Relaxed structures from a DFT study of the etch step (*O)Si(OH)3 + H2O(g) + NH3(g) → *OH + NH3(g) + Si(OH)4(g) (H2O breaking the last Si-O back bond, with NH3 as the proton's relay; once the site has reacted with 1 H2O) on α-quartz SiO2(0001) with 9.7 geminal silanols per nm²

They can include metastable forms, forms that only their symmetry keeps from distorting, and reference structures, such as a clean host or a free molecule. Many lattices were held, and may come from another functional. Learned potentials proposed many of the starting structures, and made any amorphous part.

A slab (35 H, 1 N, 86 O and 35 Si atoms), relaxed in r2SCAN+rVV10 with the first 56 atoms held:
157
Lattice="12.8783 0 0 -6.4392 11.153 0 0 0 27.5" pbc="T T F"
O 4.898 0.035 6
H 0.004 0.703 6.009
O 0.299 1.628 6
H 8.283 2.296 6.009
O 8.578 3.221 6
H 3.683 3.89 6.009
O 3.978 4.815 6
H -0.916 5.483 6.009
O -0.621 6.408 6
H 7.363 7.076 6.009
O 7.658 8.001 6
H 2.764 8.669 6.009
O 3.058 9.595 6
H -1.836 10.263 6.009
H 6.634 0.006 6.192
H 2.035 1.599 6.192
H 10.314 3.192 6.192
H 5.714 4.786 6.192
H 1.115 6.379 6.192
H -3.484 7.972 6.192
H 4.794 9.565 6.192
O 7.541 0.274 6.441
O 2.942 1.867 6.441
O -1.658 3.46 6.441
O 6.621 5.053 6.441
O 2.022 6.647 6.441
O -2.578 8.24 6.441
O 5.701 9.833 6.441
Si 4.106 0.968 7.098
Si -0.493 2.562 7.098
Si 7.786 4.155 7.098
Si 3.187 5.748 7.098
Si -1.413 7.341 7.098
Si 6.866 8.935 7.098
Si 2.267 10.528 7.098
O 9.677 0.513 7.697
O 5.077 2.107 7.697
O 0.478 3.7 7.697
O 8.757 5.293 7.697
O 4.157 6.887 7.697
O -0.442 8.48 7.697
O -5.042 10.073 7.697
O -0.869 1.538 8.291
O 7.41 3.131 8.291
O 2.81 4.724 8.291
O -1.789 6.317 8.291
O 6.49 7.911 8.291
O 1.891 9.504 8.291
O -2.709 11.097 8.291
Si 10.744 0.739 8.89
Si 6.144 2.333 8.89
Si 1.545 3.926 8.89
Si -3.054 5.519 8.89
Si 5.225 7.113 8.89
Si 0.625 8.706 8.89
Si -3.974 10.299 8.89
O 6.643 0.911 9.462
O 2.042 2.524 9.519
O 10.303 4.104 9.49
O 5.699 5.696 9.494
O 1.112 7.291 9.482
O -3.495 8.882 9.489
O 4.78 10.468 9.473
O 10.055 1.576 10.088
O 5.474 3.158 10.105
O 0.848 4.769 10.083
O 9.146 6.363 10.1
O 4.491 7.934 10.067
O -0.057 9.541 10.095
O -4.648 11.14 10.094
Si 1.742 1.475 10.717
Si 10.011 3.068 10.698
Si 5.415 4.657 10.701
Si 0.828 6.26 10.694
Si -3.778 7.858 10.707
Si 4.425 9.429 10.659
Si -0.1 11.044 10.677
O 4.869 0.135 11.294
O 0.269 1.698 11.337
O 2.953 9.683 11.27
O 8.553 3.299 11.351
O 3.951 4.839 11.357
O -0.622 6.513 11.362
O 7.654 8.11 11.385
O 7.428 0.135 11.848
O -1.746 3.291 11.841
O 6.543 4.898 11.834
O 1.964 6.473 11.824
O -2.645 8.107 11.843
O 5.501 9.604 11.839
O 2.852 1.658 11.89
Si 2.32 10.603 12.445
Si 4.167 0.946 12.5
Si -0.438 2.599 12.479
Si 7.843 4.205 12.488
Si 3.254 5.768 12.486
Si -1.328 7.429 12.492
Si 6.851 9.01 12.471
O 9.836 0.545 12.929
O -5.16 10.286 12.95
H -4.191 10.268 12.905
O 0.613 3.713 12.984
O 8.893 5.305 13.027
O 4.339 6.845 12.988
O -0.285 8.529 13.045
O 5.178 2.004 13.159
O -2.717 11.01 13.626
O 1.95 9.724 13.749
O -0.858 1.735 13.779
O 7.394 3.322 13.758
O 2.804 4.917 13.784
O -1.772 6.556 13.776
O 6.477 8.15 13.785
Si 10.733 0.867 14.25
Si 1.534 4.045 14.276
Si -3.05 5.705 14.29
Si 5.248 7.22 14.279
Si 0.737 8.802 14.282
Si 6.197 2.416 14.353
H -5.298 10.933 14.747
O 1.501 7.496 14.86
O 7.027 1.189 15.016
O 2.218 2.778 15.003
O 6.031 5.991 14.984
O 4.934 10.743 14.985
O -2.355 4.467 15.064
H 1.062 6.648 15.095
H 4.518 9.872 15.13
H 8.878 1.611 15.249
O 9.83 1.831 15.219
H 1.758 1.956 15.248
H 10.145 3.565 15.163
H 5.638 5.121 15.207
H 7.999 6.544 15.244
O 8.959 6.71 15.249
H 3.345 7.855 15.245
Si -3.113 10.842 15.206
H 6.595 0.375 15.337
H -0.332 4.804 15.266
O 0.628 4.972 15.282
O 4.297 8.074 15.299
O 1.753 0.094 15.44
O 5.371 3.37 15.393
H -3.312 8.509 15.448
O -0.043 9.639 15.442
H 4.492 3.031 15.624
O -2.785 9.307 15.649
H -0.963 9.366 15.631
O 4.271 0.675 16.05
H 4.208 0.58 17.052
H -5.309 10.664 17.407
H -5.107 9.337 18.331
N -5.049 10.35 18.34
O 3.884 0.283 18.59
H -3.461 10.997 18.59
H -5.762 10.68 18.981
H -1.949 10.796 18.972

A slab (35 H, 1 N, 86 O and 35 Si atoms), relaxed in r2SCAN+rVV10 with the first 56 atoms held:
157
Lattice="12.8783 0 0 -6.4392 11.153 0 0 0 27.5" pbc="T T F"
O 4.898 0.035 6
H 0.004 0.703 6.009
O 0.299 1.628 6
H 8.283 2.296 6.009
O 8.578 3.221 6
H 3.683 3.89 6.009
O 3.978 4.815 6
H -0.916 5.483 6.009
O -0.621 6.408 6
H 7.363 7.076 6.009
O 7.658 8.001 6
H 2.764 8.669 6.009
O 3.058 9.595 6
H -1.836 10.263 6.009
H 6.634 0.006 6.192
H 2.035 1.599 6.192
H 10.314 3.192 6.192
H 5.714 4.786 6.192
H 1.115 6.379 6.192
H -3.484 7.972 6.192
H 4.794 9.565 6.192
O 7.541 0.274 6.441
O 2.942 1.867 6.441
O -1.658 3.46 6.441
O 6.621 5.053 6.441
O 2.022 6.647 6.441
O -2.578 8.24 6.441
O 5.701 9.833 6.441
Si 4.106 0.968 7.098
Si -0.493 2.562 7.098
Si 7.786 4.155 7.098
Si 3.187 5.748 7.098
Si -1.413 7.341 7.098
Si 6.866 8.935 7.098
Si 2.267 10.528 7.098
O 9.677 0.513 7.697
O 5.077 2.107 7.697
O 0.478 3.7 7.697
O 8.757 5.293 7.697
O 4.157 6.887 7.697
O -0.442 8.48 7.697
O -5.042 10.073 7.697
O -0.869 1.538 8.291
O 7.41 3.131 8.291
O 2.81 4.724 8.291
O -1.789 6.317 8.291
O 6.49 7.911 8.291
O 1.891 9.504 8.291
O -2.709 11.097 8.291
Si 10.744 0.739 8.89
Si 6.144 2.333 8.89
Si 1.545 3.926 8.89
Si -3.054 5.519 8.89
Si 5.225 7.113 8.89
Si 0.625 8.706 8.89
Si -3.974 10.299 8.89
O 6.611 0.907 9.476
O 2.041 2.523 9.51
O 10.309 4.104 9.49
O 5.71 5.699 9.489
O 1.102 7.289 9.485
O -3.507 8.879 9.49
O 4.786 10.468 9.47
O 10.063 1.577 10.092
O 5.48 3.166 10.102
O 0.854 4.766 10.089
O 9.148 6.357 10.102
O 4.497 7.935 10.071
O -0.068 9.539 10.09
O -4.649 11.149 10.082
Si 1.761 1.478 10.718
Si 10.028 3.071 10.702
Si 5.431 4.662 10.697
Si 0.822 6.258 10.697
Si -3.769 7.852 10.709
Si 4.441 9.431 10.658
Si -0.141 11.036 10.689
O 4.846 0.103 11.343
O 0.284 1.7 11.343
O 2.968 9.686 11.268
O 8.572 3.3 11.363
O 3.967 4.857 11.353
O -0.626 6.48 11.379
O 7.656 8.067 11.395
O 7.414 0.126 11.839
O -1.724 3.292 11.844
O 6.56 4.908 11.83
O 1.972 6.487 11.816
O -2.624 8.104 11.827
O 5.523 9.609 11.836
O 2.87 1.687 11.876
Si 2.31 10.609 12.421
Si -0.418 2.596 12.485
Si 7.858 4.214 12.49
Si 3.266 5.79 12.47
Si -1.323 7.425 12.498
Si 6.891 9.026 12.452
Si 4.14 0.931 12.554
O -5.091 10.306 12.83
O 9.813 0.574 12.895
O 0.642 3.68 13.029
O 8.913 5.31 13.032
O 4.361 6.872 12.965
O -0.22 8.488 13.009
H -4.12 10.263 12.988
O 5.199 2.017 13.12
O 1.978 9.744 13.746
O -2.787 11.097 13.708
O -0.864 1.709 13.771
O 7.399 3.344 13.767
O 2.826 4.955 13.78
O -1.779 6.579 13.797
O 6.494 8.208 13.802
Si 10.692 0.894 14.215
Si 5.275 7.239 14.246
H 1.292 0.141 14.297
Si 6.177 2.442 14.331
Si 1.565 4.08 14.299
Si -3.017 5.668 14.3
Si 0.764 8.805 14.263
O 1.572 7.534 14.876
O 7.015 1.241 15.044
O -2.24 4.416 14.981
O 6.042 6.018 14.984
H 4.372 9.851 14.962
O 4.811 10.727 14.981
O 2.258 2.875 15.111
H 10.221 3.544 15.148
H 5.659 5.125 15.148
H 1.127 6.685 15.104
O -2.789 9.199 15.099
O 1.645 0.283 15.196
H 8.849 1.641 15.234
O 9.811 1.837 15.218
H 1.894 1.96 15.187
H -0.309 4.866 15.234
H 3.365 7.845 15.241
H 6.553 0.433 15.333
O 5.321 3.425 15.333
O 0.65 5.046 15.261
H 7.999 6.38 15.27
O 4.319 8.081 15.289
H -1.058 9.411 15.333
H 4.382 3.177 15.404
O 8.96 6.51 15.373
O -0.093 9.602 15.388
Si -3.249 10.793 15.381
H -3.219 8.468 15.565
O 4.357 0.697 15.923
H 6.129 10.3 16.155
H 6.344 8.8 16.827
H 4.299 0.858 16.868
N 6.534 9.791 16.964
H -5.274 9.999 17.041
O -3.8 10.387 17.068
H -3.186 9.811 17.535
H 6.05 10.098 17.803

A slab (35 H, 1 N, 86 O and 35 Si atoms), relaxed in r2SCAN+rVV10 with the first 56 atoms held:
157
Lattice="12.8783 0 0 -6.4392 11.153 0 0 0 27.5" pbc="T T F"
O 4.898 0.035 6
H 0.004 0.703 6.009
O 0.299 1.628 6
H 8.283 2.296 6.009
O 8.578 3.221 6
H 3.683 3.89 6.009
O 3.978 4.815 6
H -0.916 5.483 6.009
O -0.621 6.408 6
H 7.363 7.076 6.009
O 7.658 8.001 6
H 2.764 8.669 6.009
O 3.058 9.595 6
H -1.836 10.263 6.009
H 6.634 0.006 6.192
H 2.035 1.599 6.192
H 10.314 3.192 6.192
H 5.714 4.786 6.192
H 1.115 6.379 6.192
H -3.484 7.972 6.192
H 4.794 9.565 6.192
O 7.541 0.274 6.441
O 2.942 1.867 6.441
O -1.658 3.46 6.441
O 6.621 5.053 6.441
O 2.022 6.647 6.441
O -2.578 8.24 6.441
O 5.701 9.833 6.441
Si 4.106 0.968 7.098
Si -0.493 2.562 7.098
Si 7.786 4.155 7.098
Si 3.187 5.748 7.098
Si -1.413 7.341 7.098
Si 6.866 8.935 7.098
Si 2.267 10.528 7.098
O 9.677 0.513 7.697
O 5.077 2.107 7.697
O 0.478 3.7 7.697
O 8.757 5.293 7.697
O 4.157 6.887 7.697
O -0.442 8.48 7.697
O -5.042 10.073 7.697
O -0.869 1.538 8.291
O 7.41 3.131 8.291
O 2.81 4.724 8.291
O -1.789 6.317 8.291
O 6.49 7.911 8.291
O 1.891 9.504 8.291
O -2.709 11.097 8.291
Si 10.744 0.739 8.89
Si 6.144 2.333 8.89
Si 1.545 3.926 8.89
Si -3.054 5.519 8.89
Si 5.225 7.113 8.89
Si 0.625 8.706 8.89
Si -3.974 10.299 8.89
O 6.618 0.908 9.476
O 2.051 2.528 9.519
O 10.311 4.108 9.498
O 5.7 5.694 9.484
O 1.072 7.28 9.486
O -3.503 8.878 9.482
O 4.787 10.466 9.467
O 10.068 1.572 10.095
O 5.475 3.162 10.102
O 0.848 4.764 10.092
O 9.152 6.363 10.102
O 4.499 7.935 10.071
O -0.05 9.54 10.1
O -4.642 11.146 10.088
Si 1.772 1.478 10.724
Si 10.031 3.066 10.704
Si 5.425 4.658 10.693
Si 0.818 6.254 10.706
Si -3.762 7.859 10.706
Si 4.445 9.432 10.658
Si -0.119 11.04 10.693
O 4.864 0.091 11.344
O 0.296 1.703 11.345
O 8.563 3.276 11.345
O 2.976 9.688 11.274
O 3.964 4.846 11.358
O -0.61 6.464 11.445
O 7.675 8.09 11.407
O 7.436 0.136 11.842
O -1.722 3.279 11.849
O 6.565 4.912 11.81
O 1.984 6.505 11.797
O -2.606 8.124 11.813
O 5.53 9.612 11.831
O 2.883 1.666 11.887
Si 2.328 10.612 12.434
Si -0.409 2.594 12.491
Si 7.86 4.209 12.463
Si 3.27 5.804 12.459
Si -1.334 7.426 12.525
Si 6.892 9.04 12.46
Si 4.156 0.908 12.558
O 9.844 0.553 12.927
O 4.371 6.887 12.932
O -5.111 10.318 12.883
O 0.655 3.683 13.022
O 8.943 5.295 12.967
H -4.133 10.329 13.023
O 5.214 1.983 13.138
O -0.277 8.514 13.085
O 1.97 9.739 13.745
O -2.779 11.039 13.698
O -0.831 1.697 13.775
O 7.395 3.363 13.75
O 2.811 5.003 13.782
O -1.889 6.674 13.846
O 6.495 8.2 13.801
Si 10.734 0.879 14.245
Si 5.26 7.239 14.235
H 1.329 0.237 14.318
Si 6.19 2.448 14.339
Si 1.549 4.128 14.301
Si -3.062 5.639 14.296
Si 0.753 8.837 14.304
H -2.694 8.939 14.531
O -2.179 4.411 14.892
O 1.526 7.556 14.926
O 6.016 6.009 14.961
H 4.397 9.857 15.018
O 4.862 10.718 15.014
O 7.077 1.29 15.063
H 10.301 3.541 15.118
H 5.637 5.108 15.123
H 1.078 6.698 15.123
O 1.693 0.399 15.207
H 8.892 1.667 15.24
O 9.857 1.847 15.225
H 1.887 2.042 15.24
O 2.249 2.959 15.152
H -0.359 4.892 15.193
O 0.598 5.1 15.218
H 7.872 6.154 15.237
H 3.349 7.847 15.237
H 6.652 0.458 15.343
O 5.331 3.466 15.308
O 4.303 8.082 15.267
H 4.389 3.227 15.374
O 8.825 6.307 15.388
O -2.835 9.3 15.413
O -0.024 9.713 15.436
Si -3.198 10.947 15.442
H -0.969 9.503 15.572
O 4.446 0.886 15.798
H 7.373 8.75 15.837
H 6.349 10.034 16.067
N 7.002 9.391 16.543
H 4.427 1.14 16.726
H -5.041 9.947 16.938
H 6.507 8.854 17.25
O -3.662 10.746 17.154
H -3.05 10.164 17.615

A slab (35 H, 1 N, 86 O and 35 Si atoms), relaxed in r2SCAN+rVV10 with the first 56 atoms held:
157
Lattice="12.8783 0 0 -6.4392 11.153 0 0 0 27.5" pbc="T T F"
O 4.898 0.035 6
H 0.004 0.703 6.009
O 0.299 1.628 6
H 8.283 2.296 6.009
O 8.578 3.221 6
H 3.683 3.89 6.009
O 3.978 4.815 6
H -0.916 5.483 6.009
O -0.621 6.408 6
H 7.363 7.076 6.009
O 7.658 8.001 6
H 2.764 8.669 6.009
O 3.058 9.595 6
H -1.836 10.263 6.009
H 6.634 0.006 6.192
H 2.035 1.599 6.192
H 10.314 3.192 6.192
H 5.714 4.786 6.192
H 1.115 6.379 6.192
H -3.484 7.972 6.192
H 4.794 9.565 6.192
O 7.541 0.274 6.441
O 2.942 1.867 6.441
O -1.658 3.46 6.441
O 6.621 5.053 6.441
O 2.022 6.647 6.441
O -2.578 8.24 6.441
O 5.701 9.833 6.441
Si 4.106 0.968 7.098
Si -0.493 2.562 7.098
Si 7.786 4.155 7.098
Si 3.187 5.748 7.098
Si -1.413 7.341 7.098
Si 6.866 8.935 7.098
Si 2.267 10.528 7.098
O 9.677 0.513 7.697
O 5.077 2.107 7.697
O 0.478 3.7 7.697
O 8.757 5.293 7.697
O 4.157 6.887 7.697
O -0.442 8.48 7.697
O -5.042 10.073 7.697
O -0.869 1.538 8.291
O 7.41 3.131 8.291
O 2.81 4.724 8.291
O -1.789 6.317 8.291
O 6.49 7.911 8.291
O 1.891 9.504 8.291
O -2.709 11.097 8.291
Si 10.744 0.739 8.89
Si 6.144 2.333 8.89
Si 1.545 3.926 8.89
Si -3.054 5.519 8.89
Si 5.225 7.113 8.89
Si 0.625 8.706 8.89
Si -3.974 10.299 8.89
O 6.674 0.911 9.431
O 10.302 4.108 9.502
O 5.68 5.683 9.476
O 1.061 7.274 9.481
O -3.524 8.868 9.462
O 4.802 10.475 9.473
O 2.052 2.536 9.555
O 10.059 1.573 10.092
O 5.478 3.15 10.112
O 0.835 4.753 10.082
O 9.127 6.367 10.094
O 4.55 7.951 10.095
O -0.046 9.54 10.089
O -4.651 11.14 10.094
Si -0.107 11.051 10.641
Si 10.015 3.064 10.704
Si 5.415 4.652 10.688
Si 0.784 6.24 10.688
Si -3.767 7.867 10.704
Si 4.513 9.452 10.688
Si 1.772 1.466 10.75
O 4.861 0.155 11.205
O 3.043 9.697 11.318
O 0.292 1.7 11.373
O 8.549 3.274 11.352
O 3.953 4.833 11.361
O -0.654 6.396 11.408
O 7.72 8.149 11.483
O 7.428 0.123 11.815
O -1.739 3.278 11.849
O 6.551 4.92 11.808
O 1.947 6.492 11.785
O -2.571 8.127 11.754
O 5.619 9.684 11.839
O 2.855 1.587 11.948
Si 3.243 5.809 12.432
Si 2.324 10.626 12.425
Si 4.146 0.764 12.535
Si -0.427 2.602 12.498
Si 7.839 4.206 12.466
Si -1.334 7.407 12.476
Si 6.947 9.096 12.555
O 9.785 0.617 12.928
O 4.324 6.912 12.9
O -0.187 8.441 12.934
O 0.618 3.714 13.027
O 8.92 5.279 12.993
O 5.183 1.86 13.161
O -5.043 10.281 13.17
H -3.996 10.357 13.258
O -2.654 10.782 13.591
O 7.331 3.351 13.738
O 1.945 9.766 13.745
O -0.872 1.729 13.796
O 2.789 5.042 13.785
O -1.89 6.692 13.817
O 6.423 8.211 13.829
Si 10.672 0.939 14.242
Si 5.192 7.244 14.216
Si 0.609 8.977 14.236
Si 6.12 2.45 14.322
Si 1.496 4.203 14.295
Si -3.07 5.684 14.294
H -1.219 10.254 14.483
H 1.316 0.106 14.582
O -2.195 4.469 14.933
H 4.214 9.917 14.944
H 4.199 3.378 15.005
O 5.936 6.012 14.959
O -0.407 9.996 15.006
O 4.737 10.739 15.005
O 2.193 3.016 15.147
H 5.55 5.118 15.108
H -3.054 9.456 15.111
O 6.929 1.376 15.228
O 9.808 1.905 15.238
H 1.766 2.125 15.222
O 5.147 3.437 15.229
H 10.278 3.605 15.159
H -0.398 4.964 15.189
O 0.557 5.191 15.197
H 7.866 6.234 15.204
O 1.25 7.829 15.189
H 3.254 7.865 15.247
H 6.556 0.473 15.349
H 8.847 1.727 15.293
H 0.86 6.931 15.259
O 4.214 8.057 15.266
O 8.814 6.383 15.366
O 1.447 0.535 15.466
H 7.323 8.856 16.038
O -3.469 9.538 15.983
H 6.034 9.944 15.966
H 3.914 1.792 16.449
Si -3.788 11.075 16.393
O 3.983 0.833 16.509
N 6.538 9.257 16.568
H 5.874 8.528 16.827
H 6.941 9.745 17.381
O -4.534 10.96 17.866
H -3.957 10.99 18.633

A slab (35 H, 1 N, 86 O and 35 Si atoms), relaxed in r2SCAN+rVV10 with the first 56 atoms held:
157
Lattice="12.8783 0 0 -6.4392 11.153 0 0 0 27.5" pbc="T T F"
O 4.898 0.035 6
H 0.004 0.703 6.009
O 0.299 1.628 6
H 8.283 2.296 6.009
O 8.578 3.221 6
H 3.683 3.89 6.009
O 3.978 4.815 6
H -0.916 5.483 6.009
O -0.621 6.408 6
H 7.363 7.076 6.009
O 7.658 8.001 6
H 2.764 8.669 6.009
O 3.058 9.595 6
H -1.836 10.263 6.009
H 6.634 0.006 6.192
H 2.035 1.599 6.192
H 10.314 3.192 6.192
H 5.714 4.786 6.192
H 1.115 6.379 6.192
H -3.484 7.972 6.192
H 4.794 9.565 6.192
O 7.541 0.274 6.441
O 2.942 1.867 6.441
O -1.658 3.46 6.441
O 6.621 5.053 6.441
O 2.022 6.647 6.441
O -2.578 8.24 6.441
O 5.701 9.833 6.441
Si 4.106 0.968 7.098
Si -0.493 2.562 7.098
Si 7.786 4.155 7.098
Si 3.187 5.748 7.098
Si -1.413 7.341 7.098
Si 6.866 8.935 7.098
Si 2.267 10.528 7.098
O 9.677 0.513 7.697
O 5.077 2.107 7.697
O 0.478 3.7 7.697
O 8.757 5.293 7.697
O 4.157 6.887 7.697
O -0.442 8.48 7.697
O -5.042 10.073 7.697
O -0.869 1.538 8.291
O 7.41 3.131 8.291
O 2.81 4.724 8.291
O -1.789 6.317 8.291
O 6.49 7.911 8.291
O 1.891 9.504 8.291
O -2.709 11.097 8.291
Si 10.744 0.739 8.89
Si 6.144 2.333 8.89
Si 1.545 3.926 8.89
Si -3.054 5.519 8.89
Si 5.225 7.113 8.89
Si 0.625 8.706 8.89
Si -3.974 10.299 8.89
O 6.631 0.915 9.489
O 2.032 2.517 9.506
O 10.296 4.108 9.509
O 5.707 5.698 9.492
O 1.067 7.272 9.466
O -3.482 8.884 9.478
O 4.803 10.465 9.451
O 10.074 1.563 10.1
O 5.458 3.164 10.092
O 0.864 4.765 10.101
O 9.14 6.378 10.096
O 4.511 7.939 10.075
O -0.047 9.533 10.101
O -4.665 11.134 10.083
Si 1.741 1.468 10.711
Si 10.025 3.054 10.707
Si 5.413 4.655 10.688
Si 0.824 6.261 10.697
Si -3.766 7.878 10.709
Si 4.467 9.441 10.653
Si -0.131 11.033 10.691
O 2.983 9.708 11.233
O 4.838 0.081 11.299
O 0.26 1.701 11.319
O 8.541 3.221 11.331
O 3.957 4.866 11.357
O -0.6 6.457 11.444
O 7.698 8.183 11.429
O 6.548 4.868 11.826
O 1.995 6.555 11.774
O -2.605 8.098 11.823
O 5.531 9.638 11.839
O 7.402 0.098 11.873
O 2.854 1.657 11.865
O -1.736 3.285 11.856
Si 3.275 5.849 12.443
Si 2.319 10.574 12.42
Si 4.104 0.852 12.531
Si -0.429 2.567 12.491
Si 7.833 4.135 12.453
Si -1.34 7.401 12.529
Si 6.911 9.13 12.502
O 4.385 6.907 12.938
O 9.779 0.546 12.955
O 0.655 3.643 13.026
O 8.934 5.19 12.976
O -5.178 10.406 13.024
O 5.163 1.974 13.074
O -0.297 8.477 13.119
H -4.211 10.584 13.226
O 7.36 3.266 13.741
O 1.985 9.635 13.694
O -2.796 11.03 13.702
O -0.878 1.693 13.771
O 2.771 5.06 13.759
O -1.886 6.591 13.827
O 6.521 8.212 13.799
Si 5.294 7.262 14.234
Si 10.719 0.835 14.252
Si 6.056 2.49 14.293
Si 1.564 4.113 14.273
Si -3.032 5.536 14.265
Si 0.741 8.813 14.318
H -3.22 9.436 14.544
O -2.174 4.334 14.919
O 6.068 5.991 14.9
H 3.28 0.371 15.05
O 2.437 2.993 15.044
O 4.845 10.711 15.026
H 4.163 3.36 15.119
H 10.318 3.446 15.117
H 5.61 5.148 15.106
O 1.408 7.544 15.056
H 4.451 9.826 15.124
O 9.854 1.841 15.237
O 5.139 3.473 15.24
H -0.354 4.765 15.223
H 7.882 6.103 15.213
H 0.987 6.665 15.182
H -3.859 7.956 15.215
H 0.072 10.725 15.199
O 6.681 1.311 15.258
H 8.901 1.68 15.292
O 0.6 4.982 15.27
O 8.845 6.257 15.343
H 3.379 7.802 15.277
O 4.325 8.04 15.298
N -3.741 8.985 15.321
H 2.232 2.123 15.445
H -4.656 9.436 15.354
O -0.002 9.77 15.418
O 2.935 0.635 15.997
H 6.25 1.309 16.149
H -3.213 9.187 16.185
H -1.168 9.854 16.72
Si 3.834 0.359 17.31
H 4.896 2.342 17.286
O -1.95 10.02 17.294
O 5.111 1.41 17.426
O 2.815 0.504 18.56
H 3.164 0.366 19.443

A slab (35 H, 1 N, 86 O and 35 Si atoms), relaxed in r2SCAN+rVV10 with the first 56 atoms held:
157
Lattice="12.8783 0 0 -6.4392 11.153 0 0 0 27.5" pbc="T T F"
O 4.898 0.035 6
H 0.004 0.703 6.009
O 0.299 1.628 6
H 8.283 2.296 6.009
O 8.578 3.221 6
H 3.683 3.89 6.009
O 3.978 4.815 6
H -0.916 5.483 6.009
O -0.621 6.408 6
H 7.363 7.076 6.009
O 7.658 8.001 6
H 2.764 8.669 6.009
O 3.058 9.595 6
H -1.836 10.263 6.009
H 6.634 0.006 6.192
H 2.035 1.599 6.192
H 10.314 3.192 6.192
H 5.714 4.786 6.192
H 1.115 6.379 6.192
H -3.484 7.972 6.192
H 4.794 9.565 6.192
O 7.541 0.274 6.441
O 2.942 1.867 6.441
O -1.658 3.46 6.441
O 6.621 5.053 6.441
O 2.022 6.647 6.441
O -2.578 8.24 6.441
O 5.701 9.833 6.441
Si 4.106 0.968 7.098
Si -0.493 2.562 7.098
Si 7.786 4.155 7.098
Si 3.187 5.748 7.098
Si -1.413 7.341 7.098
Si 6.866 8.935 7.098
Si 2.267 10.528 7.098
O 9.677 0.513 7.697
O 5.077 2.107 7.697
O 0.478 3.7 7.697
O 8.757 5.293 7.697
O 4.157 6.887 7.697
O -0.442 8.48 7.697
O -5.042 10.073 7.697
O -0.869 1.538 8.291
O 7.41 3.131 8.291
O 2.81 4.724 8.291
O -1.789 6.317 8.291
O 6.49 7.911 8.291
O 1.891 9.504 8.291
O -2.709 11.097 8.291
Si 10.744 0.739 8.89
Si 6.144 2.333 8.89
Si 1.545 3.926 8.89
Si -3.054 5.519 8.89
Si 5.225 7.113 8.89
Si 0.625 8.706 8.89
Si -3.974 10.299 8.89
O 6.645 0.915 9.478
O 2.014 2.512 9.508
O 10.301 4.109 9.514
O 5.697 5.691 9.488
O 1.069 7.275 9.474
O -3.49 8.876 9.46
O 4.82 10.474 9.451
O 10.06 1.568 10.096
O 5.469 3.158 10.102
O 0.846 4.758 10.092
O 9.142 6.371 10.096
O 4.537 7.948 10.085
O -0.055 9.536 10.094
O -4.652 11.128 10.097
Si 1.733 1.464 10.713
Si 10.019 3.059 10.713
Si 5.414 4.655 10.693
Si 0.793 6.253 10.691
Si -3.768 7.876 10.699
Si 4.519 9.452 10.666
Si -0.121 11.035 10.678
O 3.03 9.719 11.244
O 4.847 0.116 11.279
O 3.946 4.844 11.347
O 0.26 1.659 11.352
O 8.553 3.266 11.364
O -0.634 6.455 11.42
O 7.684 8.149 11.397
O 6.539 4.882 11.836
O 1.953 6.509 11.787
O -2.599 8.127 11.79
O 5.601 9.676 11.831
O 7.41 0.087 11.861
O 2.855 1.689 11.856
O -1.739 3.253 11.869
Si 3.24 5.806 12.436
Si 2.328 10.57 12.413
Si 4.12 0.905 12.491
Si -0.443 2.535 12.509
Si 7.841 4.187 12.484
Si -1.347 7.426 12.51
Si 6.963 9.097 12.517
O 4.316 6.891 12.927
O 9.758 0.566 12.963
O 0.637 3.61 13.045
O 8.91 5.255 13.031
O 5.18 1.97 13.101
O -0.26 8.491 13.051
O -5.013 10.216 13.173
H -3.707 10.602 13.421
O 2.007 9.629 13.686
O -2.782 11.067 13.679
O -0.889 1.662 13.804
O 7.356 3.298 13.757
O 2.768 4.995 13.754
O -1.865 6.634 13.817
O 6.456 8.159 13.766
Si 5.223 7.245 14.217
Si 10.651 0.882 14.273
Si 6.08 2.494 14.318
Si 1.55 4.08 14.286
Si -3.057 5.662 14.318
Si 0.749 8.8 14.278
H -5.283 10.093 14.65
O 5.957 5.992 14.941
O 2.424 2.932 15.038
O -2.191 4.44 14.961
O 1.418 7.518 14.999
H 5.523 5.14 15.145
H 4.312 9.839 15.068
O 4.691 10.744 15.117
H 3.432 0.299 15.22
O 9.806 1.912 15.232
H 4.17 3.298 15.163
H 10.278 3.573 15.169
H -0.367 4.772 15.227
H 7.897 6.268 15.239
H 0.982 6.655 15.162
H 0.092 10.696 15.196
O 6.731 1.308 15.254
H 8.851 1.75 15.296
O 5.14 3.434 15.285
O 0.599 4.94 15.296
H 3.325 7.832 15.261
O 4.268 8.092 15.252
O 8.851 6.393 15.391
O 0.014 9.739 15.39
H 2.157 2.136 15.515
N -5.51 9.997 15.722
H 6.38 10.257 15.823
H 7.522 9.031 16
O 3.122 0.544 16.148
H 6.334 1.3 16.164
H -4.883 10.622 16.238
H -1.054 9.709 16.784
Si 4.067 0.25 17.447
H 5.018 2.292 17.386
O 5.291 1.371 17.495
O -1.688 9.954 17.489
O 3.026 0.433 18.679
H 3.321 0.17 19.553
